Relaxed structures from a DFT study of O at the Σ5 (001) twist grain boundary in fcc Rh

They can include metastable forms and reference structures, such as a clean host or a free molecule. Learned potentials proposed many of the starting structures, and made any amorphous part.

A periodic cell (ORh150), relaxed in r2SCAN with the first 20 atoms held:
151
Lattice="6.0093 6.0093 0 -6.0093 6.0093 0 -1.7949 2.9904 29.013" pbc="T T T"
Rh 1.199 3.612 0.053
Rh 1.199 9.621 0.053
Rh -1.803 6.61 1.849
Rh 4.206 6.611 1.849
Rh 0.623 1.818 2.097
Rh -0.586 4.186 2.097
Rh -4.228 5.393 2.096
Rh 1.781 5.392 2.096
Rh 0.623 7.827 2.097
Rh -3.02 9.035 2.098
Rh 2.989 9.035 2.098
Rh -0.586 10.195 2.097
Rh -1.814 4.178 28.816
Rh -4.18 5.386 28.814
Rh -3.021 7.82 28.818
Rh 2.988 7.82 28.818
Rh -5.389 9.029 28.817
Rh 0.62 9.029 28.817
Rh -1.814 10.187 28.816
Rh -4.18 11.394 28.814
Rh -1.218 2.387 3.908
Rh 1.192 3.604 3.947
Rh -2.411 4.819 3.91
Rh 3.598 4.819 3.909
Rh -0.025 6.01 3.907
Rh -3.607 7.204 3.91
Rh 2.402 7.204 3.911
Rh -1.218 8.397 3.906
Rh 1.192 9.613 3.946
Rh -0.025 12.02 3.909
Rh 0.576 1.792 5.817
Rh -0.63 4.205 5.816
Rh -4.228 5.411 5.819
Rh 1.783 5.412 5.819
Rh -1.825 6.604 5.817
Rh 4.183 6.604 5.816
Rh 0.575 7.798 5.815
Rh -3.02 9.006 5.817
Rh 2.989 9.007 5.815
Rh -0.633 10.211 5.814
Rh -1.227 2.395 7.706
Rh 1.167 3.605 7.712
Rh -2.446 4.801 7.708
Rh -0.032 6.005 7.719
Rh -3.633 7.212 7.712
Rh 2.375 7.207 7.716
Rh -1.231 8.404 7.709
Rh 1.159 9.601 7.708
Rh -2.445 10.805 7.712
Rh -0.036 12.007 7.708
Rh -0.652 4.208 9.602
Rh -4.253 5.383 9.588
Rh 1.754 5.4 9.617
Rh -1.847 6.596 9.614
Rh 4.157 6.596 9.602
Rh -5.451 7.802 9.595
Rh 0.567 7.807 9.617
Rh -3.054 9.01 9.618
Rh 2.959 9.01 9.6
Rh -0.649 10.207 9.613
Rh -1.271 2.395 11.475
Rh 1.115 3.601 11.491
Rh -2.461 4.801 11.523
Rh -0.037 6.002 11.525
Rh -3.679 7.153 11.475
Rh 2.352 7.192 11.522
Rh -1.251 8.411 11.497
Rh 1.17 9.623 11.517
Rh -2.475 10.814 11.53
Rh -0.047 12.009 11.478
Rh -1.815 6.619 13.339
Rh 4.147 6.621 13.349
Rh -5.533 7.781 13.335
Rh -3.233 8.871 13.259
Rh -0.522 10.31 13.342
Rh -0.68 4.176 13.368
Rh 0.549 7.828 13.352
Rh 2.969 8.983 13.358
Rh -4.184 5.43 13.618
Rh 1.714 5.42 13.573
O -1.971 9.586 14.513
Rh -1.153 2.418 15.403
Rh -4.711 7.235 15.637
Rh -1.005 8.271 15.573
Rh 0.06 4.843 15.657
Rh -2.36 5.976 15.672
Rh 1.336 7.193 15.653
Rh 2.458 9.634 15.683
Rh -3.612 9.718 15.686
Rh 0.138 10.88 15.69
Rh -2.323 12.062 15.712
Rh -1.728 4.197 17.503
Rh -4.133 5.424 17.537
Rh -0.527 6.614 17.517
Rh -2.93 7.819 17.501
Rh 3.089 7.832 17.511
Rh -5.346 9.03 17.482
Rh 0.675 9.015 17.521
Rh -1.718 10.224 17.521
Rh -0.526 12.66 17.499
Rh 1.863 5.425 17.554
Rh -1.146 2.411 19.423
Rh 0.056 4.793 19.425
Rh -2.332 6.016 19.409
Rh -4.755 7.231 19.406
Rh 1.257 7.22 19.422
Rh -1.14 8.42 19.412
Rh -3.544 9.61 19.406
Rh 2.465 9.614 19.413
Rh 0.057 10.826 19.413
Rh -2.335 12.03 19.41
Rh -1.759 4.213 21.308
Rh -4.158 5.418 21.305
Rh 1.853 5.41 21.308
Rh -0.545 6.613 21.311
Rh -2.952 7.808 21.305
Rh 3.05 7.81 21.308
Rh -5.357 9.015 21.311
Rh 0.646 9.026 21.308
Rh -1.76 10.219 21.304
Rh -0.548 12.622 21.309
Rh 0.045 4.808 23.204
Rh -2.364 6.005 23.204
Rh -4.77 7.219 23.203
Rh 1.241 7.22 23.202
Rh -7.181 8.413 23.2
Rh -1.169 8.413 23.199
Rh -3.566 9.613 23.202
Rh 2.44 9.619 23.201
Rh 0.042 10.819 23.204
Rh -2.365 12.013 23.204
Rh -1.767 4.207 25.096
Rh -4.182 5.415 25.098
Rh -0.574 6.609 25.094
Rh -2.975 7.803 25.095
Rh 3.034 7.804 25.094
Rh -5.39 9.009 25.096
Rh 0.62 9.01 25.096
Rh -1.767 10.215 25.098
Rh -4.181 11.423 25.097
Rh -0.575 12.618 25.095
Rh 0.012 4.818 27.005
Rh -2.375 6.01 27.005
Rh -4.805 7.202 27.004
Rh 1.204 7.202 27.004
Rh -7.192 8.395 27.006
Rh -1.182 8.395 27.006
Rh -3.59 9.61 26.966
Rh 2.419 9.609 26.968
Rh 0.012 10.826 27.005
Rh -2.374 12.019 27.005

A periodic cell (ORh150), relaxed in r2SCAN with the first 20 atoms held:
151
Lattice="6.0093 6.0093 0 -6.0093 6.0093 0 -1.7949 2.9904 29.013" pbc="T T T"
Rh 1.199 3.612 0.053
Rh 1.199 9.621 0.053
Rh -1.803 6.61 1.849
Rh 4.206 6.611 1.849
Rh 0.623 1.818 2.097
Rh -0.586 4.186 2.097
Rh -4.228 5.393 2.096
Rh 1.781 5.392 2.096
Rh 0.623 7.827 2.097
Rh -3.02 9.035 2.098
Rh 2.989 9.035 2.098
Rh -0.586 10.195 2.097
Rh -1.814 4.178 28.816
Rh -4.18 5.386 28.814
Rh -3.021 7.82 28.818
Rh 2.988 7.82 28.818
Rh -5.389 9.029 28.817
Rh 0.62 9.029 28.817
Rh -1.814 10.187 28.816
Rh -4.18 11.394 28.814
Rh -1.217 2.394 3.908
Rh 1.191 3.61 3.947
Rh -2.411 4.826 3.91
Rh 3.598 4.824 3.909
Rh -0.025 6.015 3.909
Rh -3.606 7.21 3.911
Rh 2.403 7.209 3.909
Rh -1.217 8.403 3.906
Rh 1.192 9.619 3.947
Rh -0.025 12.025 3.908
Rh 0.575 1.801 5.816
Rh -0.633 4.217 5.817
Rh -4.227 5.422 5.82
Rh 1.781 5.422 5.82
Rh -1.824 6.619 5.817
Rh 4.182 6.614 5.815
Rh 0.578 7.813 5.815
Rh -3.02 9.019 5.816
Rh 2.989 9.018 5.815
Rh -0.632 10.224 5.816
Rh -1.231 2.411 7.709
Rh 1.161 3.616 7.714
Rh -2.441 4.812 7.709
Rh -0.031 6.022 7.71
Rh -3.634 7.229 7.711
Rh 2.377 7.226 7.713
Rh -1.229 8.427 7.713
Rh 1.164 9.624 7.716
Rh -2.448 10.821 7.712
Rh -0.038 12.021 7.706
Rh -0.643 4.223 9.6
Rh -4.248 5.424 9.6
Rh 1.756 5.423 9.611
Rh -1.85 6.617 9.602
Rh 4.158 6.613 9.609
Rh -5.451 7.804 9.595
Rh 0.557 7.827 9.608
Rh -3.06 9.028 9.612
Rh 2.951 9.032 9.611
Rh -0.64 10.243 9.617
Rh -1.25 2.428 11.465
Rh 1.143 3.615 11.502
Rh -2.471 4.835 11.508
Rh -0.061 6.019 11.497
Rh -3.666 7.209 11.513
Rh 2.334 7.226 11.499
Rh -1.262 8.435 11.482
Rh 1.143 9.66 11.521
Rh -2.462 10.832 11.518
Rh -0.046 12.045 11.536
Rh -1.847 6.638 13.337
Rh 4.232 6.722 13.337
Rh 0.478 7.881 13.332
Rh -3.033 8.99 13.346
Rh 2.939 9.064 13.309
Rh -0.721 4.196 13.366
Rh 1.615 5.275 13.441
Rh -5.451 7.855 13.364
Rh -0.681 10.247 13.378
Rh -4.241 5.43 13.611
O 2.594 6.577 14.505
Rh -1.096 2.407 15.444
Rh -1.21 8.425 15.396
Rh -4.712 7.169 15.649
Rh 0.07 4.811 15.67
Rh -2.35 5.963 15.659
Rh 1.141 7.293 15.677
Rh -3.581 9.611 15.683
Rh 2.477 9.613 15.673
Rh 0.142 10.773 15.685
Rh -2.162 11.86 15.759
Rh -1.736 4.177 17.496
Rh -4.123 5.389 17.543
Rh 1.867 5.395 17.523
Rh -0.552 6.607 17.502
Rh -2.929 7.792 17.496
Rh 3.095 7.797 17.49
Rh -5.355 8.992 17.495
Rh 0.664 8.99 17.542
Rh -1.714 10.145 17.542
Rh -0.499 12.605 17.528
Rh -1.136 2.381 19.406
Rh 0.048 4.791 19.404
Rh -2.343 5.994 19.422
Rh -4.742 7.199 19.419
Rh 1.264 7.189 19.41
Rh -1.139 8.375 19.434
Rh -3.544 9.588 19.402
Rh 2.469 9.589 19.413
Rh 0.056 10.795 19.424
Rh -2.337 12.003 19.403
Rh -1.758 4.186 21.302
Rh -4.16 5.389 21.311
Rh 1.855 5.388 21.308
Rh -0.542 6.585 21.317
Rh -2.953 7.793 21.309
Rh 3.055 7.788 21.304
Rh -5.361 9.004 21.298
Rh 0.651 8.997 21.309
Rh -1.758 10.199 21.306
Rh -0.551 12.607 21.314
Rh 0.046 4.791 23.204
Rh -2.365 5.987 23.205
Rh -4.771 7.203 23.203
Rh 1.242 7.199 23.205
Rh -7.18 8.398 23.201
Rh -1.169 8.397 23.201
Rh -3.568 9.598 23.201
Rh 2.442 9.597 23.202
Rh 0.045 10.803 23.202
Rh -2.365 11.997 23.203
Rh -1.766 4.194 25.097
Rh -4.18 5.403 25.096
Rh -0.574 6.598 25.095
Rh -2.975 7.792 25.094
Rh 3.034 7.791 25.096
Rh -5.39 8.998 25.098
Rh 0.62 8.998 25.096
Rh -1.766 10.204 25.097
Rh -4.18 11.412 25.098
Rh -0.574 12.607 25.094
Rh 0.012 4.811 27.005
Rh -2.374 6.004 27.005
Rh -4.804 7.196 27.004
Rh 1.204 7.197 27.004
Rh -7.192 8.389 27.007
Rh -1.182 8.389 27.006
Rh -3.59 9.604 26.967
Rh 2.419 9.606 26.966
Rh 0.012 10.82 27.005
Rh -2.374 12.013 27.004

A periodic cell (ORh150), relaxed in r2SCAN with the first 20 atoms held:
151
Lattice="6.0093 6.0093 0 -6.0093 6.0093 0 -1.7949 2.9904 29.013" pbc="T T T"
Rh 1.199 3.612 0.053
Rh 1.199 9.621 0.053
Rh -1.803 6.61 1.849
Rh 4.206 6.611 1.849
Rh 0.623 1.818 2.097
Rh -0.586 4.186 2.097
Rh -4.228 5.393 2.096
Rh 1.781 5.392 2.096
Rh 0.623 7.827 2.097
Rh -3.02 9.035 2.098
Rh 2.989 9.035 2.098
Rh -0.586 10.195 2.097
Rh -1.814 4.178 28.816
Rh -4.18 5.386 28.814
Rh -3.021 7.82 28.818
Rh 2.988 7.82 28.818
Rh -5.389 9.029 28.817
Rh 0.62 9.029 28.817
Rh -1.814 10.187 28.816
Rh -4.18 11.394 28.814
Rh -1.194 2.394 3.908
Rh 1.215 3.609 3.948
Rh -2.389 4.825 3.91
Rh 3.621 4.826 3.908
Rh 0 6.016 3.91
Rh -3.581 7.209 3.908
Rh 2.427 7.21 3.909
Rh -1.194 8.404 3.907
Rh 1.216 9.618 3.947
Rh 0 12.024 3.911
Rh 0.625 1.802 5.816
Rh -0.584 4.215 5.816
Rh -4.179 5.423 5.819
Rh 1.829 5.42 5.819
Rh -1.776 6.618 5.815
Rh 4.23 6.614 5.818
Rh 0.624 7.811 5.817
Rh -2.972 9.019 5.814
Rh 3.037 9.017 5.817
Rh -0.585 10.225 5.816
Rh -1.163 2.414 7.706
Rh 1.232 3.618 7.718
Rh -2.373 4.816 7.708
Rh 0.036 6.019 7.713
Rh -3.56 7.234 7.707
Rh 2.441 7.221 7.709
Rh -1.158 8.425 7.709
Rh 1.232 9.624 7.714
Rh -2.376 10.818 7.719
Rh 0.037 12.022 7.708
Rh -0.549 4.225 9.607
Rh -4.158 5.439 9.588
Rh 1.853 5.422 9.616
Rh -1.754 6.623 9.608
Rh 4.258 6.613 9.598
Rh -5.361 7.819 9.599
Rh 0.653 7.819 9.618
Rh -2.969 9.022 9.618
Rh 3.049 9.028 9.596
Rh -0.555 10.233 9.619
Rh -1.133 2.414 11.475
Rh 1.257 3.626 11.524
Rh -2.352 4.823 11.478
Rh 0.076 6.019 11.53
Rh -3.57 7.206 11.516
Rh 2.493 7.218 11.489
Rh -1.151 8.417 11.497
Rh 1.278 9.677 11.477
Rh -2.362 10.831 11.523
Rh 0.062 12.032 11.524
Rh -0.539 4.201 13.346
Rh -1.879 6.521 13.344
Rh 0.834 7.962 13.262
Rh -2.946 9.004 13.349
Rh 3.135 9.05 13.334
Rh -0.587 10.213 13.337
Rh 4.286 6.644 13.367
Rh -5.369 7.85 13.362
Rh -4.227 5.388 13.619
Rh 1.896 5.395 13.571
O -0.422 7.232 14.513
Rh -1.246 2.371 15.404
Rh -1.398 8.533 15.577
Rh 2.31 9.572 15.639
Rh -0.077 4.746 15.712
Rh -2.537 5.926 15.687
Rh 1.214 7.087 15.684
Rh -4.86 7.171 15.681
Rh -3.738 9.613 15.653
Rh -0.038 10.829 15.675
Rh -2.457 11.963 15.654
Rh -1.874 4.147 17.499
Rh -4.275 5.373 17.537
Rh -0.681 6.582 17.52
Rh -3.075 7.792 17.521
Rh 2.948 7.776 17.481
Rh -5.488 8.974 17.512
Rh 0.531 8.987 17.502
Rh -1.873 10.193 17.517
Rh -0.671 12.609 17.503
Rh 1.746 5.372 17.553
Rh -1.251 2.376 19.422
Rh -0.064 4.778 19.41
Rh -2.457 5.982 19.413
Rh -4.863 7.192 19.414
Rh 1.145 7.196 19.408
Rh -1.257 8.387 19.412
Rh -3.656 9.586 19.42
Rh 2.356 9.574 19.404
Rh -0.068 10.792 19.409
Rh -2.455 12.015 19.424
Rh -1.849 4.186 21.304
Rh -4.249 5.382 21.304
Rh 1.758 5.39 21.308
Rh -0.637 6.589 21.309
Rh -3.045 7.781 21.308
Rh 2.959 7.791 21.312
Rh -5.45 8.997 21.308
Rh 0.553 8.999 21.305
Rh -1.853 10.195 21.306
Rh -0.639 12.595 21.312
Rh -0.026 4.79 23.204
Rh -2.433 5.984 23.204
Rh -4.838 7.196 23.204
Rh 1.168 7.202 23.205
Rh -7.248 8.395 23.2
Rh -1.241 8.395 23.199
Rh -3.639 9.595 23.2
Rh 2.372 9.596 23.199
Rh -0.027 10.798 23.204
Rh -2.436 11.995 23.204
Rh -1.814 4.193 25.096
Rh -4.229 5.402 25.098
Rh -0.622 6.596 25.095
Rh -3.023 7.79 25.095
Rh 2.986 7.791 25.095
Rh -5.437 8.996 25.096
Rh 0.573 8.997 25.098
Rh -1.815 10.202 25.096
Rh -4.229 11.411 25.096
Rh -0.622 12.604 25.093
Rh -0.011 4.81 27.005
Rh -2.399 6.002 27.003
Rh -4.831 7.197 27.007
Rh 1.179 7.196 27.005
Rh -7.216 8.388 27.006
Rh -1.206 8.388 27.006
Rh -3.613 9.604 26.966
Rh 2.397 9.604 26.967
Rh -0.011 10.82 27.005
Rh -2.4 12.011 27.003

A periodic cell (ORh150), relaxed in r2SCAN with the first 20 atoms held:
151
Lattice="6.0093 6.0093 0 -6.0093 6.0093 0 -1.7949 2.9904 29.013" pbc="T T T"
Rh 1.199 3.612 0.053
Rh 1.199 9.621 0.053
Rh -1.803 6.61 1.849
Rh 4.206 6.611 1.849
Rh 0.623 1.818 2.097
Rh -0.586 4.186 2.097
Rh -4.228 5.393 2.096
Rh 1.781 5.392 2.096
Rh 0.623 7.827 2.097
Rh -3.02 9.035 2.098
Rh 2.989 9.035 2.098
Rh -0.586 10.195 2.097
Rh -1.814 4.178 28.816
Rh -4.18 5.386 28.814
Rh -3.021 7.82 28.818
Rh 2.988 7.82 28.818
Rh -5.389 9.029 28.817
Rh 0.62 9.029 28.817
Rh -1.814 10.187 28.816
Rh -4.18 11.394 28.814
Rh -1.21 2.404 3.908
Rh 1.199 3.618 3.946
Rh -2.403 4.836 3.908
Rh 3.606 4.836 3.909
Rh -0.017 6.024 3.91
Rh -3.598 7.218 3.91
Rh 2.412 7.218 3.908
Rh -1.209 8.413 3.909
Rh 1.2 9.627 3.948
Rh -0.016 12.034 3.909
Rh 0.591 1.821 5.815
Rh -0.616 4.233 5.816
Rh -4.211 5.442 5.818
Rh 1.8 5.439 5.819
Rh -1.808 6.635 5.818
Rh 4.199 6.636 5.816
Rh 0.595 7.828 5.818
Rh -3.004 9.037 5.815
Rh 3.005 9.037 5.816
Rh -0.616 10.243 5.815
Rh -1.208 2.442 7.71
Rh 1.186 3.643 7.716
Rh -2.418 4.838 7.711
Rh -0.003 6.041 7.708
Rh -3.613 7.255 7.709
Rh 2.403 7.252 7.72
Rh -1.206 8.446 7.707
Rh 1.192 9.653 7.712
Rh -2.422 10.849 7.714
Rh -0.017 12.058 7.705
Rh -0.609 4.26 9.618
Rh -4.236 5.46 9.588
Rh 1.789 5.46 9.616
Rh 4.198 6.647 9.611
Rh -1.816 6.656 9.591
Rh -5.421 7.863 9.613
Rh 0.598 7.864 9.603
Rh -3.023 9.068 9.607
Rh 2.988 9.062 9.619
Rh -0.609 10.265 9.599
Rh -1.207 2.456 11.497
Rh 1.194 3.683 11.533
Rh -2.463 4.887 11.475
Rh -0.007 6.101 11.49
Rh -3.621 7.261 11.477
Rh 2.391 7.25 11.524
Rh -1.214 8.485 11.474
Rh 1.191 9.678 11.524
Rh -2.421 10.874 11.521
Rh 0.003 12.056 11.515
Rh -0.752 4.441 13.264
Rh -1.84 6.742 13.335
Rh -5.318 7.739 13.343
Rh 3.01 9.029 13.335
Rh -2.997 9.076 13.345
Rh 4.217 6.669 13.35
Rh 0.568 7.897 13.37
Rh -0.637 10.258 13.361
Rh -4.188 5.388 13.618
Rh 1.816 5.501 13.571
O -0.033 3.18 14.513
Rh -1.172 8.357 15.411
Rh -1.326 2.19 15.575
Rh -2.361 5.903 15.636
Rh 0.126 4.812 15.684
Rh -4.73 7.065 15.684
Rh 1.253 7.146 15.653
Rh -3.549 9.526 15.71
Rh 2.388 9.563 15.672
Rh 0.037 10.752 15.683
Rh -2.406 11.873 15.65
Rh -1.779 4.123 17.498
Rh -4.175 5.327 17.536
Rh -0.567 6.544 17.482
Rh -2.95 7.73 17.498
Rh 3.023 7.73 17.518
Rh -5.382 8.92 17.52
Rh 0.61 8.931 17.506
Rh -1.769 10.123 17.51
Rh -0.584 12.536 17.521
Rh 1.839 5.34 17.555
Rh -1.177 2.336 19.41
Rh 0.011 4.738 19.405
Rh -2.367 5.95 19.403
Rh -4.783 7.145 19.414
Rh 1.203 7.147 19.426
Rh -1.177 8.349 19.421
Rh -3.578 9.538 19.409
Rh 2.427 9.537 19.407
Rh 0.015 10.749 19.413
Rh -2.378 11.958 19.421
Rh -1.79 4.148 21.304
Rh -4.184 5.355 21.304
Rh 1.819 5.352 21.307
Rh -0.583 6.552 21.315
Rh 3.024 7.75 21.306
Rh -2.987 7.752 21.305
Rh -5.391 8.965 21.304
Rh 0.622 8.964 21.307
Rh -1.789 10.164 21.307
Rh -0.573 12.567 21.312
Rh 0.019 4.762 23.204
Rh -2.387 5.96 23.203
Rh -4.791 7.176 23.204
Rh 1.217 7.173 23.203
Rh -7.203 8.368 23.2
Rh -1.193 8.37 23.199
Rh -3.591 9.572 23.201
Rh 2.419 9.57 23.201
Rh 0.025 10.775 23.203
Rh -2.386 11.968 23.202
Rh -1.783 4.175 25.098
Rh -4.197 5.385 25.097
Rh -0.591 6.579 25.094
Rh -2.991 7.774 25.096
Rh 3.018 7.773 25.096
Rh -5.406 8.98 25.097
Rh 0.605 8.979 25.096
Rh -1.781 10.185 25.096
Rh -4.197 11.394 25.095
Rh -0.59 12.588 25.093
Rh 0.004 4.801 27.004
Rh -2.383 5.995 27.005
Rh -4.813 7.188 27.004
Rh 1.196 7.188 27.004
Rh -7.199 8.378 27.007
Rh -1.189 8.379 27.006
Rh -3.597 9.596 26.966
Rh 2.412 9.596 26.967
Rh 0.004 10.811 27.005
Rh -2.383 12.004 27.003

A periodic cell (ORh150), relaxed in r2SCAN with the first 20 atoms held:
151
Lattice="6.0093 6.0093 0 -6.0093 6.0093 0 -1.7949 2.9904 29.013" pbc="T T T"
Rh 1.199 3.612 0.053
Rh 1.199 9.621 0.053
Rh -1.803 6.61 1.849
Rh 4.206 6.611 1.849
Rh 0.623 1.818 2.097
Rh -0.586 4.186 2.097
Rh -4.228 5.393 2.096
Rh 1.781 5.392 2.096
Rh 0.623 7.827 2.097
Rh -3.02 9.035 2.098
Rh 2.989 9.035 2.098
Rh -0.586 10.195 2.097
Rh -1.814 4.178 28.816
Rh -4.18 5.386 28.814
Rh -3.021 7.82 28.818
Rh 2.988 7.82 28.818
Rh -5.389 9.029 28.817
Rh 0.62 9.029 28.817
Rh -1.814 10.187 28.816
Rh -4.18 11.394 28.814
Rh -1.195 2.388 3.907
Rh 1.213 3.604 3.947
Rh -2.389 4.82 3.909
Rh 3.62 4.819 3.91
Rh -0.001 6.01 3.91
Rh -3.582 7.204 3.908
Rh 2.428 7.203 3.908
Rh -1.196 8.396 3.906
Rh 1.214 9.612 3.948
Rh -0.001 12.018 3.911
Rh 0.622 1.791 5.815
Rh -0.585 4.205 5.815
Rh -4.182 5.411 5.82
Rh 1.829 5.412 5.82
Rh -1.78 6.604 5.818
Rh 4.232 6.603 5.818
Rh 0.623 7.799 5.816
Rh -2.976 9.005 5.814
Rh 3.036 9.007 5.815
Rh -0.588 10.209 5.816
Rh -1.161 2.398 7.709
Rh 1.228 3.599 7.715
Rh -2.374 4.802 7.706
Rh 0.036 6.002 7.713
Rh -3.568 7.21 7.713
Rh 2.444 7.21 7.712
Rh -1.163 8.401 7.712
Rh 1.23 9.605 7.713
Rh -2.38 10.801 7.709
Rh 0.029 12.01 7.71
Rh -0.555 4.207 9.614
Rh -4.167 5.398 9.6
Rh 1.848 5.398 9.611
Rh -1.766 6.587 9.611
Rh 4.246 6.598 9.595
Rh -5.355 7.798 9.611
Rh 0.656 7.802 9.612
Rh -2.962 9.002 9.607
Rh 3.046 9.026 9.595
Rh -0.556 10.213 9.607
Rh -1.158 2.382 11.464
Rh 1.271 3.592 11.5
Rh -2.356 4.787 11.535
Rh 0.059 6.001 11.517
Rh -3.547 7.169 11.519
Rh 2.461 7.203 11.5
Rh -1.145 8.395 11.482
Rh 1.262 9.619 11.516
Rh -2.342 10.813 11.497
Rh 0.068 11.998 11.508
Rh -0.625 4.104 13.335
Rh -5.346 7.765 13.312
Rh 0.629 7.843 13.35
Rh -2.881 8.949 13.33
Rh -0.559 10.194 13.337
Rh 1.983 5.543 13.443
Rh -1.725 6.583 13.377
Rh 4.321 6.625 13.363
Rh 3.05 8.976 13.36
Rh -4.172 5.388 13.613
O 1.022 4.222 14.503
Rh -1.299 2.382 15.44
Rh -1.187 8.384 15.397
Rh -2.533 6.034 15.684
Rh -4.87 7.193 15.67
Rh 1.186 7.195 15.679
Rh -3.536 9.516 15.681
Rh 2.317 9.639 15.651
Rh -0.042 10.842 15.662
Rh -2.462 11.995 15.668
Rh -0.23 4.945 15.763
Rh -1.895 4.202 17.528
Rh -4.279 5.408 17.543
Rh 1.749 5.404 17.523
Rh -0.68 6.663 17.542
Rh -3.057 7.817 17.541
Rh 2.962 7.815 17.494
Rh -5.487 9.01 17.49
Rh 0.536 9.014 17.496
Rh -1.842 10.2 17.504
Rh -0.658 12.631 17.495
Rh -1.255 2.407 19.406
Rh -0.057 4.806 19.403
Rh -2.451 6.013 19.424
Rh -4.862 7.218 19.415
Rh 1.151 7.22 19.403
Rh -1.252 8.433 19.434
Rh -3.658 9.618 19.409
Rh 2.349 9.608 19.418
Rh -0.052 10.815 19.421
Rh -2.443 12.018 19.404
Rh -1.843 4.202 21.309
Rh -4.243 5.412 21.311
Rh 1.761 5.413 21.308
Rh -0.635 6.61 21.311
Rh -3.046 7.811 21.309
Rh 2.967 7.804 21.299
Rh -5.449 9.02 21.304
Rh 0.559 9.015 21.31
Rh -1.851 10.225 21.312
Rh -0.635 12.623 21.307
Rh -0.023 4.807 23.203
Rh -2.432 6.002 23.203
Rh -4.838 7.218 23.204
Rh 1.173 7.217 23.204
Rh -7.245 8.411 23.201
Rh -1.238 8.412 23.201
Rh -3.637 9.616 23.202
Rh 2.376 9.612 23.2
Rh -0.023 10.816 23.205
Rh -2.433 12.013 23.204
Rh -1.812 4.205 25.096
Rh -4.227 5.414 25.096
Rh -0.621 6.607 25.094
Rh -3.022 7.802 25.095
Rh 2.988 7.803 25.097
Rh -5.435 9.009 25.098
Rh 0.575 9.009 25.096
Rh -1.813 10.214 25.097
Rh -4.228 11.423 25.098
Rh -0.622 12.617 25.094
Rh -0.011 4.817 27.005
Rh -2.398 6.009 27.003
Rh -4.828 7.201 27.005
Rh 1.181 7.202 27.006
Rh -7.214 8.394 27.006
Rh -1.205 8.394 27.005
Rh -3.612 9.609 26.967
Rh 2.397 9.61 26.967
Rh -0.011 10.826 27.005
Rh -2.398 12.018 27.003
